Relaxed crystal structures

RbCd4Sb3 (P4/mmm), relaxed in r2SCAN+rVV10:
{"group": "P4/mmm", "cell": {"a": 4.685, "c": 11.242}, "sites": [["Rb", "1a", 0, 0, 0], ["Cd", "4i", 0, 0.5, 0.3327], ["Sb", "1b", 0, 0, 0.5], ["Sb", "2h", 0.5, 0.5, 0.1848]]}

RbCu4Se3 (P4/mmm), relaxed in r2SCAN+rVV10:
{"group": "P4/mmm", "cell": {"a": 3.981, "c": 9.922}, "sites": [["Rb", "1a", 0, 0, 0], ["Cu", "4i", 0, 0.5, 0.3429], ["Se", "1b", 0, 0, 0.5], ["Se", "2h", 0.5, 0.5, 0.2064]]}

RbIn4Bi3 (P4/mmm), relaxed in r2SCAN+rVV10:
{"group": "P4/mmm", "cell": {"a": 4.829, "c": 11.654}, "sites": [["Rb", "1a", 0, 0, 0], ["In", "4i", 0, 0.5, 0.3154], ["Bi", "1b", 0, 0, 0.5], ["Bi", "2h", 0.5, 0.5, 0.1454]]}

RbMg4PbBi2 (P4/mmm), relaxed in r2SCAN+rVV10:
{"group": "P4/mmm", "cell": {"a": 4.831, "c": 10.508}, "sites": [["Rb", "1a", 0, 0, 0], ["Mg", "4i", 0, 0.5, 0.3348], ["Pb", "1b", 0, 0, 0.5], ["Bi", "2h", 0.5, 0.5, 0.1754]]}

RbMg4Bi2Te (P4/mmm), relaxed in r2SCAN+rVV10:
{"group": "P4/mmm", "cell": {"a": 4.912, "c": 10.749}, "sites": [["Rb", "1a", 0, 0, 0], ["Mg", "4i", 0, 0.5, 0.3418], ["Te", "1b", 0, 0, 0.5], ["Bi", "2h", 0.5, 0.5, 0.1968]]}

RbTl4Te3 (P4/mmm), relaxed in r2SCAN+rVV10:
{"group": "P4/mmm", "cell": {"a": 4.994, "c": 12.102}, "sites": [["Rb", "1a", 0, 0, 0], ["Tl", "4i", 0, 0.5, 0.3146], ["Te", "1b", 0, 0, 0.5], ["Te", "2h", 0.5, 0.5, 0.1275]]}

RbPtTl4Te2 (P4/mmm), relaxed in r2SCAN+rVV10:
{"group": "P4/mmm", "cell": {"a": 4.758, "c": 11.455}, "sites": [["Rb", "1a", 0, 0, 0], ["Tl", "4i", 0, 0.5, 0.3546], ["Pt", "1b", 0, 0, 0.5], ["Te", "2h", 0.5, 0.5, 0.1666]]}

RbLi6Te (P4/mmm), relaxed in r2SCAN+rVV10:
{"group": "P4/mmm", "cell": {"a": 4.5, "c": 12.156}, "sites": [["Rb", "1a", 0, 0, 0], ["Li", "4i", 0, 0.5, 0.3646], ["Te", "1b", 0, 0, 0.5], ["Li", "2h", 0.5, 0.5, 0.1719]]}

RbLi6Te (P4/mmm), relaxed in PBEsol:
{"group": "P4/mmm", "cell": {"a": 4.57, "c": 11.152}, "sites": [["Rb", "1a", 0, 0, 0], ["Li", "4i", 0, 0.5, 0.3571], ["Te", "1b", 0, 0, 0.5], ["Li", "2h", 0.5, 0.5, 0.1593]]}

RbPtTl4Se2 (P4/mmm), relaxed in r2SCAN+rVV10:
{"group": "P4/mmm", "cell": {"a": 4.709, "c": 10.766}, "sites": [["Rb", "1a", 0, 0, 0], ["Tl", "4i", 0, 0.5, 0.3448], ["Pt", "1b", 0, 0, 0.5], ["Se", "2h", 0.5, 0.5, 0.1687]]}

RbPtTl4Se2 (P4/mmm), relaxed in PBEsol:
{"group": "P4/mmm", "cell": {"a": 4.714, "c": 10.609}, "sites": [["Rb", "1a", 0, 0, 0], ["Tl", "4i", 0, 0.5, 0.3446], ["Pt", "1b", 0, 0, 0.5], ["Se", "2h", 0.5, 0.5, 0.1684]]}
